Relaxed point defects in CdZn2Sn3N6 (I-4)

Each is one defect in a periodic cell, named by the atoms that it adds and removes. Nearby atoms may have rearranged, and its site needn't be the most stable one. Unless it was free, the lattice is the bulk crystal's, which may come from another functional.

N in place of one Sn atom (Cd8N49Sn23Zn16, charge -1), loosely relaxed in r2SCAN+rVV10:
96
Lattice="0 9.6645 0 9.6645 4.8322 0 2.4161 -2.4161 -14.4297" pbc="T T T"
Sn 4.837 -0.01 -14.42
Sn 4.83 4.837 -14.407
Sn 9.654 4.831 -14.401
Zn 2.412 7.246 -14.406
Zn 7.242 7.238 -14.404
Sn 9.652 9.661 -14.411
N 3.621 -1.199 -13.281
N 6.041 1.201 -13.259
N 3.607 3.615 -13.275
N 8.409 3.612 -13.3
N 6.04 6.051 -13.266
N 10.875 6.084 -13.302
N 10.864 10.859 -13.276
N 8.437 8.461 -13.249
Zn 2.399 -0.013 -12.121
Sn 4.818 2.417 -12.09
Sn 9.708 2.465 -12.079
Zn 7.237 4.827 -12.116
Zn 2.421 4.879 -12.07
Sn 9.665 7.244 -12.085
Zn 7.233 9.659 -12.087
Sn 4.748 7.209 -12.049
N 10.9 3.692 -11.066
N 3.524 6.056 -10.957
N 8.371 6.098 -10.953
N 8.402 10.923 -10.958
N 3.546 1.256 -10.939
N 6.098 3.567 -10.945
N 6.067 8.409 -10.942
N 10.938 8.405 -10.93
Sn 2.412 2.413 -9.669
Sn 7.201 2.368 -9.702
Cd 9.686 4.746 -9.676
Cd 4.787 4.91 -9.666
Sn 7.274 7.288 -9.699
Cd 9.83 9.845 -9.652
Cd 4.628 9.475 -9.633
N 2.378 7.272 -9.049
N 6.026 1.21 -8.425
N 3.549 3.542 -8.353
N 8.337 3.49 -8.371
N 10.939 6.102 -8.365
N 6.149 6.159 -8.366
N 1.593 6.402 -8.404
N 8.465 8.437 -8.426
N 3.278 8.031 -8.345
Zn 4.826 2.384 -7.251
Sn 7.244 9.653 -7.279
Sn 2.333 -0.051 -7.207
Sn 7.243 4.825 -7.238
Sn 2.504 4.868 -7.176
Zn 4.859 7.167 -7.181
Zn 9.668 7.266 -7.25
Zn 9.6 12.148 -7.174
N 3.693 1.071 -6.125
N 1.136 3.728 -6.111
N 5.95 3.67 -6.091
N 8.547 5.972 -6.097
N 5.946 8.522 -6.118
N 8.553 10.778 -6.121
N 3.772 5.956 -5.987
N 1.069 8.511 -6.023
Cd 2.418 2.402 -4.826
Cd 2.416 7.239 -4.767
Cd 7.239 7.246 -4.802
Sn 4.83 9.641 -4.786
Sn 9.665 9.661 -4.779
Cd 7.261 12.058 -4.805
Sn 4.883 4.789 -4.717
Sn 9.626 4.855 -4.737
N 1.15 1.146 -3.484
N 3.679 3.662 -3.485
N 8.494 3.69 -3.475
N 1.136 5.957 -3.483
N 6.006 5.965 -3.456
N 3.686 8.531 -3.48
N 8.513 8.527 -3.498
N 5.982 10.78 -3.51
Sn 4.835 2.385 -2.331
Zn 2.417 4.826 -2.323
Zn 7.254 4.829 -2.287
Sn 4.835 7.248 -2.317
Sn 9.657 7.254 -2.32
Zn 2.415 9.664 -2.314
Zn 7.247 9.658 -2.32
Sn 9.659 12.08 -2.326
N 1.223 3.625 -1.177
N 6.035 3.61 -1.177
N 3.598 6.037 -1.183
N 8.451 6.041 -1.156
N 1.211 8.46 -1.171
N 6.05 8.466 -1.17
N 3.622 10.854 -1.168
N 8.434 10.873 -1.182
Zn 4.819 4.826 -0.006
Zn 9.665 9.677 -0.016

N in place of one Sn atom (Cd8N49Sn23Zn16, charge -3), loosely relaxed in r2SCAN+rVV10:
96
Lattice="0 9.6645 0 9.6645 4.8322 0 2.4161 -2.4161 -14.4297" pbc="T T T"
Sn 4.811 0.07 -14.425
Zn 12.027 2.422 -14.415
Zn 7.26 7.274 -14.4
N 3.61 -1.194 -13.283
N 8.443 3.63 -13.303
N 6.015 6.029 -13.284
N 10.896 5.984 -13.264
N 10.847 10.861 -13.28
N 6.043 1.141 -13.177
N 3.546 3.631 -13.21
N 8.462 8.521 -13.203
Zn 7.238 4.832 -12.16
Sn 9.678 7.225 -12.153
Zn 2.408 -0.004 -12.119
Sn 4.814 2.417 -12.118
Sn 9.648 2.433 -12.143
Zn 2.381 4.84 -12.118
Sn 4.821 7.251 -12.133
Zn 7.257 9.658 -12.05
N 6.108 3.582 -10.983
N 10.934 3.562 -10.972
N 3.533 6.113 -10.976
N 8.38 6.093 -10.995
N 10.92 8.392 -10.969
N 3.553 1.258 -10.943
N 6.099 8.372 -10.943
N 8.397 10.966 -10.95
Sn 2.41 2.432 -9.696
Sn 7.261 2.461 -9.69
Cd 9.659 4.844 -9.669
Cd 4.841 4.862 -9.673
Sn 7.272 7.241 -9.687
Sn 2.407 7.258 -9.686
Cd 9.685 9.687 -9.668
Cd 4.842 0.002 -9.636
N 6.151 1.31 -8.411
N 3.543 3.573 -8.417
N 8.394 3.561 -8.366
N 6.144 6.121 -8.384
N 10.927 6.151 -8.4
N 3.538 8.369 -8.379
N 8.413 8.379 -8.403
N 10.953 10.975 -8.365
Sn 2.399 0.026 -7.252
Zn 4.848 2.438 -7.275
Sn 7.258 4.846 -7.19
Sn 2.443 4.851 -7.221
Zn 4.864 7.254 -7.246
Zn 9.666 7.266 -7.228
Sn 7.294 9.694 -7.249
Zn 9.677 12.103 -7.212
N 3.722 1.199 -6.211
N 5.995 8.56 -6.183
N 1.137 3.712 -6.094
N 5.939 3.673 -6.139
N 3.748 5.964 -6.093
N 8.569 6.003 -6.086
N 1.133 8.542 -6.082
N 8.571 10.826 -6.086
Sn 4.652 9.5 -4.881
Cd 2.431 2.374 -4.831
Sn 9.63 4.812 -4.78
Cd 2.639 7.41 -4.767
Sn 9.728 9.719 -4.783
Cd 7.172 12.041 -4.794
Sn 4.884 4.849 -4.747
Cd 7.165 7.304 -4.749
N 6.128 5.86 -3.589
N 1.266 6.051 -3.555
N 5.861 10.696 -3.587
N 1.144 1.103 -3.481
N 8.53 3.632 -3.509
N 3.671 3.661 -3.534
N 8.564 8.576 -3.526
N 3.719 8.282 -2.507
Sn 4.814 2.367 -2.395
Zn 2.446 4.823 -2.362
Zn 7.191 4.819 -2.373
Sn 9.614 7.236 -2.355
Zn 7.195 9.646 -2.384
Sn 9.713 12.074 -2.359
N 4.514 7.553 -2.121
Zn 2.255 9.781 -2.1
N 1.156 3.603 -1.201
N 6.033 3.557 -1.199
N 8.417 6.01 -1.183
N 8.491 10.874 -1.212
N 1.173 8.44 -1.091
N 3.593 10.908 -1.135
N 3.426 5.73 -0.97
N 6.173 8.737 -1.016
Sn 7.174 7.291 -0.095
Zn 4.827 4.803 -0.042
Sn 2.426 7.153 -0.006
Zn 9.646 9.648 -0.017
Sn 7.251 12.04 -0.038

N in place of one Sn atom (Cd8N49Sn23Zn16, charge +2, atomic moments summing to 0.7 μB), loosely relaxed in r2SCAN+rVV10:
96
Lattice="0 9.6645 0 9.6645 4.8322 0 2.4161 -2.4161 -14.4297" pbc="T T T"
Sn 4.813 0.012 -14.42
Zn 7.242 2.386 -14.417
Zn 12.073 12.064 -14.405
N 10.759 6.002 -13.398
N 3.607 -1.215 -13.279
N 3.583 3.616 -13.275
N 8.417 3.632 -13.305
N 6.049 6.031 -13.299
N 8.407 8.4 -13.337
N 10.85 10.852 -13.278
N 6.032 1.184 -13.249
Zn 2.355 -0.002 -12.167
Sn 4.805 2.411 -12.096
Sn 9.645 2.427 -12.117
Zn 2.392 4.816 -12.11
Zn 7.23 4.822 -12.111
Sn 4.824 7.242 -12.1
Sn 9.627 7.205 -12.134
Zn 7.239 9.642 -12.114
N 3.497 1.25 -10.987
N 6.096 3.563 -10.958
N 10.923 3.578 -10.976
N 3.537 6.086 -10.968
N 8.365 6.075 -10.957
N 6.106 8.394 -10.958
N 10.913 8.362 -10.985
N 8.366 10.932 -10.973
Cd 4.826 0.026 -9.659
Sn 2.393 2.406 -9.669
Sn 7.24 2.422 -9.667
Sn 7.245 7.245 -9.673
Sn 2.407 7.261 -9.691
Cd 9.668 9.667 -9.663
Cd 4.814 4.826 -9.635
Cd 9.655 4.828 -9.623
N 6.108 6.133 -8.362
N 3.551 8.376 -8.381
N 8.387 8.366 -8.365
N 10.94 10.976 -8.369
N 6.093 1.328 -8.329
N 3.535 3.521 -8.335
N 8.371 3.529 -8.325
N 10.946 6.12 -8.328
Sn 2.43 -0.018 -7.206
Zn 4.822 2.447 -7.163
Sn 7.23 4.847 -7.207
Sn 2.415 4.861 -7.217
Zn 4.832 7.268 -7.248
Zn 9.672 7.26 -7.214
Sn 7.261 9.677 -7.237
Zn 9.686 12.089 -7.194
N 1.129 3.712 -6.063
N 3.683 6.049 -6.071
N 5.99 8.505 -6.073
N 8.532 10.814 -6.059
N 3.729 1.083 -6.006
N 5.907 3.824 -5.969
N 8.554 5.954 -6.049
N 1.186 8.502 -5.999
Cd 2.448 2.446 -4.798
Cd 7.233 2.461 -4.825
Sn 9.69 4.824 -4.755
Cd 7.305 7.259 -4.817
Sn 4.914 9.632 -4.755
Sn 9.678 9.69 -4.775
Sn 4.775 5.017 -4.691
Cd 2.499 7.287 -4.655
N 1.218 1.105 -3.477
N 8.475 3.741 -3.473
N 3.699 3.771 -3.476
N 1.139 5.997 -3.468
N 8.534 8.517 -3.484
N 5.986 10.817 -3.48
N 4.164 8.221 -3.253
N 5.759 6.418 -3.182
N 5.222 7.565 -2.667
Sn 4.827 2.454 -2.358
Zn 7.295 9.72 -2.438
Zn 2.364 4.827 -2.319
Sn 9.694 7.226 -2.347
Sn 9.625 12.09 -2.337
Zn 7.281 4.819 -2.233
Zn 2.386 9.687 -2.2
N 5.806 8.191 -1.588
N 1.19 3.616 -1.17
N 6.044 3.638 -1.183
N 8.479 6.016 -1.188
N 1.208 8.443 -1.177
N 8.415 10.849 -1.189
N 3.61 10.903 -1.203
N 3.466 5.792 -1.012
Sn 7.147 7.181 -0.148
Zn 4.723 9.672 -0.054
Sn 2.406 7.233 -0.001
Zn 9.632 9.649 -0.015
Sn 7.223 12.06 -0.004

N in place of one Sn atom (Cd8N49Sn23Zn16, charge -2, atomic moments summing to 0.7 μB), loosely relaxed in r2SCAN+rVV10:
96
Lattice="0 9.6645 0 9.6645 4.8322 0 2.4161 -2.4161 -14.4297" pbc="T T T"
Sn 4.81 0.053 -14.425
Zn 12.022 2.43 -14.418
Sn 4.798 4.797 -14.406
Zn 7.253 7.286 -14.397
N 3.609 -1.194 -13.28
N 8.443 3.628 -13.309
N 6.02 6.035 -13.282
N 10.885 5.993 -13.284
N 10.852 10.859 -13.284
N 6.039 1.18 -13.22
N 3.566 3.612 -13.237
N 8.461 8.508 -13.23
Sn 9.676 7.229 -12.151
Zn 2.404 0.001 -12.119
Sn 4.819 2.416 -12.096
Sn 9.651 2.427 -12.137
Zn 2.385 4.835 -12.119
Zn 7.243 4.831 -12.146
Sn 4.823 7.26 -12.115
Zn 7.258 9.671 -12.082
N 6.114 3.581 -10.977
N 10.937 3.563 -10.979
N 3.537 6.104 -10.982
N 8.382 6.096 -10.997
N 6.112 8.392 -10.961
N 10.932 8.387 -10.981
N 8.393 10.958 -10.962
N 3.55 1.256 -10.95
Sn 2.411 2.429 -9.687
Sn 7.266 2.45 -9.684
Cd 9.661 4.842 -9.668
Cd 4.842 4.857 -9.662
Sn 2.408 7.252 -9.689
Sn 7.272 7.251 -9.691
Cd 9.686 9.681 -9.671
Cd 4.846 9.666 -9.632
N 6.149 1.308 -8.406
N 3.55 3.563 -8.41
N 8.398 3.558 -8.371
N 6.144 6.127 -8.393
N 10.932 6.142 -8.399
N 3.542 8.364 -8.389
N 8.416 8.38 -8.406
N 10.953 10.968 -8.374
Zn 4.85 2.431 -7.259
Sn 2.408 0.016 -7.25
Sn 7.26 4.847 -7.201
Sn 2.448 4.852 -7.223
Zn 4.864 7.252 -7.246
Zn 9.669 7.264 -7.231
Sn 7.288 9.685 -7.245
Zn 9.683 12.101 -7.218
N 3.736 1.171 -6.195
N 5.997 8.547 -6.171
N 1.142 3.709 -6.1
N 5.942 3.688 -6.131
N 3.745 5.968 -6.091
N 8.567 6 -6.087
N 1.146 8.531 -6.079
N 8.571 10.825 -6.093
Sn 4.66 9.474 -4.854
Cd 2.447 2.376 -4.848
Sn 9.64 4.812 -4.79
Sn 9.729 9.718 -4.797
Cd 7.171 12.037 -4.808
Sn 4.893 4.868 -4.742
Cd 7.168 7.277 -4.742
Cd 2.647 7.407 -4.749
N 1.261 6.049 -3.551
N 5.865 10.695 -3.582
N 1.147 1.115 -3.491
N 8.52 3.645 -3.514
N 3.675 3.668 -3.533
N 6.062 5.915 -3.524
N 8.56 8.583 -3.532
Sn 4.814 2.368 -2.401
Zn 2.433 4.811 -2.398
Zn 7.187 4.831 -2.39
Sn 9.625 7.256 -2.373
N 3.711 8.261 -2.425
Zn 7.193 9.649 -2.407
Sn 9.691 12.068 -2.374
Zn 2.238 9.795 -2.113
N 4.483 7.547 -1.955
N 1.182 3.622 -1.202
N 6.032 3.563 -1.203
N 8.435 6.023 -1.195
N 8.472 10.86 -1.22
N 1.155 8.446 -1.109
N 3.593 10.901 -1.139
N 3.425 5.753 -0.969
N 6.145 8.695 -1.045
Sn 7.193 7.271 -0.091
Zn 4.853 4.784 -0.029
Zn 9.637 9.645 -0.031
Sn 7.253 12.048 -0.045

Cd in place of one N atom (Cd9N47Sn24Zn16, charge +1), loosely relaxed in r2SCAN+rVV10:
96
Lattice="0 9.6645 0 9.6645 4.8322 0 2.4161 -2.4161 -14.4297" pbc="T T T"
Sn 9.627 4.825 -14.425
N 3.621 -1.217 -13.265
N 6.023 1.194 -13.259
N 3.591 3.625 -13.348
N 8.437 3.606 -13.261
N 6.071 5.999 -13.306
N 10.86 6.021 -13.277
N 8.455 8.436 -13.298
N 10.867 10.86 -13.294
Sn 4.805 2.477 -12.168
Zn 2.379 4.784 -12.183
Sn 4.838 7.18 -12.155
Zn 7.291 9.652 -12.174
Zn 2.392 -0.02 -12.142
Sn 9.67 2.397 -12.109
Zn 7.25 4.816 -12.123
Sn 9.655 7.234 -12.11
N 3.577 5.957 -11.086
N 3.483 1.331 -11.019
N 10.982 3.521 -10.973
N 6.104 3.559 -10.977
N 8.405 6.052 -10.959
N 6.183 8.299 -11.032
N 10.918 8.41 -10.977
N 8.375 10.906 -10.97
Cd 5.034 0.18 -10.101
Sn 2.579 7.217 -9.776
Sn 2.377 2.448 -9.672
Sn 7.248 2.416 -9.709
Cd 4.837 4.821 -9.653
Cd 9.734 4.798 -9.663
Sn 7.299 7.21 -9.675
Cd 9.698 9.706 -9.635
N 6.043 1.281 -8.411
N 8.452 3.448 -8.409
N 3.549 3.532 -8.369
N 6.259 5.983 -8.371
N 10.804 6.27 -8.364
N 8.346 8.414 -8.377
N 11.043 11.012 -8.389
Cd 4.192 8.499 -7.991
Zn 4.81 2.435 -7.207
Sn 7.398 4.697 -7.197
Sn 2.427 4.828 -7.226
Zn 9.578 7.34 -7.179
Sn 7.24 9.714 -7.248
Zn 9.74 12.065 -7.232
Sn 2.24 0.261 -7.069
Zn 5.326 6.672 -6.816
N 5.819 8.559 -6.184
N 5.975 3.689 -6.076
N 1.093 3.751 -6.073
N 8.528 10.821 -6.092
N 3.729 5.905 -6.002
N 8.517 5.996 -6.038
N 1.008 8.602 -6.012
N 3.662 1.353 -5.922
Cd 2.386 7.287 -4.835
Cd 7.223 7.285 -4.76
Sn 4.74 9.721 -4.757
Sn 9.642 9.704 -4.759
Cd 7.237 12.055 -4.753
Cd 2.31 2.528 -4.659
Sn 4.844 4.731 -4.684
Sn 9.58 4.853 -4.668
N 1.145 5.993 -3.489
N 5.975 5.973 -3.486
N 3.646 8.531 -3.487
N 8.49 8.55 -3.492
N 5.963 10.77 -3.475
N 1.101 1.147 -3.428
N 3.67 3.705 -3.381
N 8.444 3.692 -3.419
Sn 4.822 2.38 -2.3
Zn 7.207 4.84 -2.278
Zn 2.385 4.858 -2.3
Sn 4.806 7.25 -2.348
Sn 9.617 7.268 -2.303
Zn 2.389 9.671 -2.318
Zn 7.221 9.658 -2.317
Sn 9.646 12.08 -2.325
N 1.195 3.631 -1.167
N 6.018 3.616 -1.153
N 3.615 6.031 -1.175
N 8.423 6.036 -1.15
N 6.03 8.447 -1.184
N 1.193 8.471 -1.177
N 3.597 10.843 -1.155
N 8.435 10.852 -1.183
Sn 2.398 2.41 -0.006
Zn 4.816 4.825 -0.003
Zn 9.652 4.834 -0.008
Sn 2.409 7.255 -0.04
Zn 4.829 9.646 -0.021
Zn 9.629 9.644 -0.026
Sn 7.245 12.07 -0.018

Cd in place of one N atom (Cd9N47Sn24Zn16, charge +3), loosely relaxed in r2SCAN+rVV10:
96
Lattice="0 9.6645 0 9.6645 4.8322 0 2.4161 -2.4161 -14.4297" pbc="T T T"
Sn 4.799 -0.063 -14.372
N 6.014 1.188 -13.254
N 3.618 3.636 -13.266
N 8.443 3.61 -13.297
N 6.168 5.948 -13.34
N 10.8 6.109 -13.272
N 8.412 8.503 -13.291
N 10.906 10.911 -13.319
Cd 2.869 -1.744 -12.855
Sn 4.842 2.442 -12.095
Sn 9.593 2.387 -12.126
Zn 2.426 4.804 -12.127
Zn 7.329 4.766 -12.082
Sn 9.595 7.342 -12.083
Zn 7.256 9.714 -12.116
Sn 5.277 7.045 -11.916
Zn 2.102 0.477 -11.791
N 11.036 3.539 -11.077
N 6.122 3.589 -10.951
N 3.593 6.178 -11.043
N 10.943 8.441 -10.955
N 3.567 1.343 -10.883
N 8.392 6.108 -10.94
N 6.255 8.437 -10.851
N 8.382 10.937 -10.936
Cd 4.852 0.019 -9.615
Sn 7.246 2.432 -9.646
Sn 2.409 2.509 -9.6
Cd 4.868 4.838 -9.595
Cd 9.682 4.828 -9.624
Sn 2.467 7.267 -9.632
Cd 9.676 9.705 -9.6
Sn 7.366 7.252 -9.538
N 6.124 1.317 -8.35
N 8.411 3.546 -8.373
N 10.963 6.125 -8.375
N 3.588 8.384 -8.352
N 10.972 11 -8.365
N 3.574 3.593 -8.335
N 6.143 6.136 -8.336
N 8.457 8.408 -8.283
Sn 2.431 0.006 -7.202
Zn 4.841 2.426 -7.194
Sn 7.27 4.82 -7.185
Sn 2.432 4.878 -7.188
Zn 9.708 7.233 -7.174
Zn 4.866 7.263 -7.184
Sn 7.26 9.701 -7.188
Zn 9.678 12.103 -7.197
N 3.726 1.142 -6.077
N 1.158 3.695 -6.088
N 5.963 3.693 -6.065
N 3.739 5.991 -6.064
N 8.567 5.962 -6.061
N 1.134 8.537 -6.064
N 5.973 8.549 -6.066
N 8.565 10.832 -6.061
Cd 2.425 2.405 -4.793
Sn 4.827 4.822 -4.77
Sn 9.673 4.824 -4.752
Cd 7.254 7.245 -4.801
Cd 2.429 7.253 -4.788
Sn 9.676 9.64 -4.809
Sn 4.84 9.671 -4.767
Cd 7.242 12.081 -4.771
N 1.149 1.136 -3.467
N 3.678 3.69 -3.479
N 1.201 5.886 -3.513
N 5.972 5.969 -3.501
N 3.688 8.538 -3.484
N 8.519 8.547 -3.501
N 5.971 10.803 -3.464
N 8.532 3.689 -3.443
Zn 7.169 4.814 -2.393
Sn 4.824 7.241 -2.359
Sn 9.678 7.288 -2.369
Zn 2.427 9.665 -2.367
Zn 7.239 9.652 -2.367
Sn 9.674 11.957 -2.428
Sn 4.8 2.406 -2.336
Zn 2.437 4.788 -2.314
N 1.223 8.386 -1.257
N 6.031 3.623 -1.172
N 3.617 6.022 -1.182
N 8.396 6.098 -1.23
N 6.047 8.462 -1.203
N 8.455 10.835 -1.181
N 3.586 10.851 -1.15
N 1.209 3.6 -1.114
Zn 9.342 4.539 -0.626
Zn 4.86 9.672 -0.086
Sn 7.235 12.05 -0.055
Zn 0.002 4.841 -0.009
Zn 4.801 4.812 -0.037
Sn 2.412 7.219 -0.032
Sn 7.208 7.273 -0.014

Cd in place of one N atom (Cd9N47Sn24Zn16, charge -1), loosely relaxed in r2SCAN+rVV10:
96
Lattice="0 9.6645 0 9.6645 4.8322 0 2.4161 -2.4161 -14.4297" pbc="T T T"
Sn 4.805 -0.009 -14.42
Zn 7.226 2.407 -14.41
Zn 12.059 2.411 -14.416
Sn 9.62 4.823 -14.411
N 3.61 -1.221 -13.254
N 6.013 1.196 -13.25
N 3.576 3.627 -13.333
N 6.058 5.985 -13.31
N 10.847 6.024 -13.266
N 8.457 8.432 -13.294
N 10.858 10.856 -13.276
N 8.433 3.605 -13.246
Sn 4.798 2.481 -12.156
Zn 2.37 4.786 -12.155
Sn 4.836 7.173 -12.151
Zn 7.297 9.659 -12.177
Zn 2.384 -0.014 -12.129
Sn 9.669 2.401 -12.087
Zn 7.245 4.82 -12.111
Sn 9.642 7.234 -12.088
N 3.564 5.97 -11.067
N 6.213 8.292 -11.085
N 3.481 1.333 -11.015
N 10.98 3.531 -10.96
N 6.101 3.561 -10.975
N 10.912 8.406 -10.96
N 8.371 10.907 -10.962
N 8.388 6.055 -10.945
Cd 5.047 0.164 -10.128
Sn 2.365 2.432 -9.651
Sn 7.238 2.411 -9.691
Sn 2.571 7.236 -9.743
Sn 7.262 7.216 -9.66
Cd 4.826 4.814 -9.641
Cd 9.708 4.8 -9.647
Cd 9.688 9.707 -9.615
N 6.019 1.28 -8.402
N 8.46 3.426 -8.394
N 3.541 3.523 -8.357
N 6.267 5.946 -8.362
N 8.337 8.41 -8.372
N 11.041 11.009 -8.373
N 10.79 6.261 -8.346
Cd 4.261 8.533 -8.02
Zn 4.782 2.412 -7.182
Sn 7.392 4.671 -7.18
Sn 2.415 4.816 -7.21
Zn 9.57 7.332 -7.172
Sn 7.214 9.698 -7.24
Zn 9.728 12.043 -7.204
Sn 2.203 0.177 -7.08
Zn 5.306 6.661 -6.828
N 1.082 3.738 -6.056
N 5.963 3.664 -6.058
N 5.817 8.542 -6.146
N 8.515 10.802 -6.083
N 3.725 5.882 -5.985
N 8.508 5.982 -6.026
N 10.636 13.395 -5.966
N 3.631 1.299 -5.925
Cd 2.381 7.265 -4.824
Cd 7.205 7.274 -4.76
Cd 2.301 2.494 -4.672
Sn 4.843 4.718 -4.669
Sn 4.733 9.705 -4.739
Sn 9.624 9.687 -4.747
Cd 7.23 12.032 -4.744
Sn 9.564 4.849 -4.648
N 1.133 5.973 -3.473
N 5.969 5.955 -3.46
N 3.628 8.521 -3.465
N 8.475 8.531 -3.474
N 5.946 10.767 -3.45
N 1.09 1.138 -3.403
N 3.652 3.686 -3.376
N 8.424 3.68 -3.398
Sn 4.809 2.379 -2.282
Zn 2.376 4.845 -2.294
Zn 7.201 4.83 -2.255
Sn 4.798 7.241 -2.339
Sn 9.609 7.263 -2.285
Zn 7.21 9.647 -2.31
Zn 2.377 9.661 -2.305
Sn 9.636 12.069 -2.319
N 3.608 6.018 -1.165
N 6.018 8.439 -1.171
N 1.176 8.462 -1.162
N 8.425 10.843 -1.175
N 1.185 3.628 -1.148
N 6.005 3.613 -1.129
N 8.416 6.028 -1.129
N 3.586 10.837 -1.137
Sn 2.397 7.243 -0.036
Zn 4.824 9.643 -0.005
Zn 9.616 9.645 -0.009
Sn 7.243 12.067 -0.008

Cd in place of one N atom (Cd9N47Sn24Zn16, charge +2, atomic moments summing to 0.7 μB), loosely relaxed in r2SCAN+rVV10:
96
Lattice="0 9.6645 0 9.6645 4.8322 0 2.4161 -2.4161 -14.4297" pbc="T T T"
N 3.618 -1.215 -13.264
N 6.025 1.198 -13.259
N 8.439 3.612 -13.261
N 3.585 3.65 -13.334
N 6.061 6 -13.3
N 10.86 6.027 -13.279
N 8.452 8.443 -13.297
N 10.874 10.866 -13.287
Zn 2.391 -0.013 -12.153
Sn 4.807 2.488 -12.178
Zn 2.389 4.814 -12.159
Sn 4.836 7.192 -12.154
Zn 7.294 9.658 -12.177
Sn 9.668 2.402 -12.114
Zn 7.246 4.819 -12.126
Sn 9.656 7.242 -12.115
N 3.481 1.338 -11.032
N 10.974 3.54 -10.97
N 6.099 3.565 -10.972
N 3.572 6.016 -11.025
N 8.393 6.067 -10.969
N 6.176 8.307 -11.023
N 10.919 8.422 -10.978
N 8.379 10.911 -10.97
Cd 5.047 0.21 -10.132
Sn 7.249 2.418 -9.713
Sn 2.381 2.456 -9.689
Cd 9.693 4.801 -9.685
Sn 7.296 7.216 -9.675
Sn 2.53 7.25 -9.739
Cd 4.836 4.82 -9.645
Cd 9.697 9.709 -9.639
N 6.049 1.269 -8.411
N 8.442 3.449 -8.401
N 3.545 3.524 -8.368
N 6.242 6.004 -8.365
N 10.796 6.26 -8.395
N 8.356 8.41 -8.379
N 11.042 11.012 -8.372
Cd 4.252 8.588 -7.969
Zn 4.818 2.431 -7.225
Sn 7.375 4.699 -7.198
Sn 2.431 4.821 -7.221
Zn 9.574 7.34 -7.18
Sn 7.259 9.712 -7.247
Zn 9.724 12.056 -7.23
Sn 2.147 0.274 -7.058
Zn 5.307 6.68 -6.807
N 5.832 8.558 -6.182
N 1.103 3.732 -6.074
N 5.966 3.675 -6.076
N 8.538 10.813 -6.085
N 3.668 1.258 -5.995
N 3.726 5.898 -5.996
N 8.527 5.977 -6.049
N 1.018 8.571 -6.009
Cd 2.393 7.266 -4.811
Cd 7.238 7.265 -4.757
Sn 9.65 9.689 -4.756
Cd 7.239 12.048 -4.756
Cd 2.336 2.495 -4.688
Sn 4.848 4.727 -4.682
Sn 9.58 4.846 -4.664
Sn 4.758 9.694 -4.741
N 1.145 5.98 -3.485
N 5.976 5.968 -3.486
N 3.647 8.524 -3.48
N 8.489 8.543 -3.493
N 5.961 10.772 -3.477
N 1.111 1.146 -3.443
N 3.67 3.676 -3.402
N 8.449 3.681 -3.425
Sn 4.825 2.376 -2.289
Zn 2.392 4.845 -2.305
Zn 7.213 4.836 -2.278
Sn 4.812 7.243 -2.34
Sn 9.626 7.267 -2.306
Zn 2.389 9.671 -2.315
Zn 7.223 9.655 -2.314
Sn 9.647 12.07 -2.322
N 1.198 3.633 -1.166
N 6.024 3.618 -1.154
N 3.614 6.023 -1.177
N 8.427 6.036 -1.158
N 6.028 8.448 -1.181
N 1.192 8.471 -1.182
N 3.595 10.841 -1.152
N 8.432 10.849 -1.18
Sn 2.399 2.412 -0.004
Zn 4.82 4.826 -0.002
Zn 9.654 4.835 -0.013
Sn 7.217 7.243 0.001
Sn 2.409 7.257 -0.047
Zn 4.827 9.646 -0.016
Zn 9.633 9.651 -0.021
Sn 7.25 12.074 -0.014
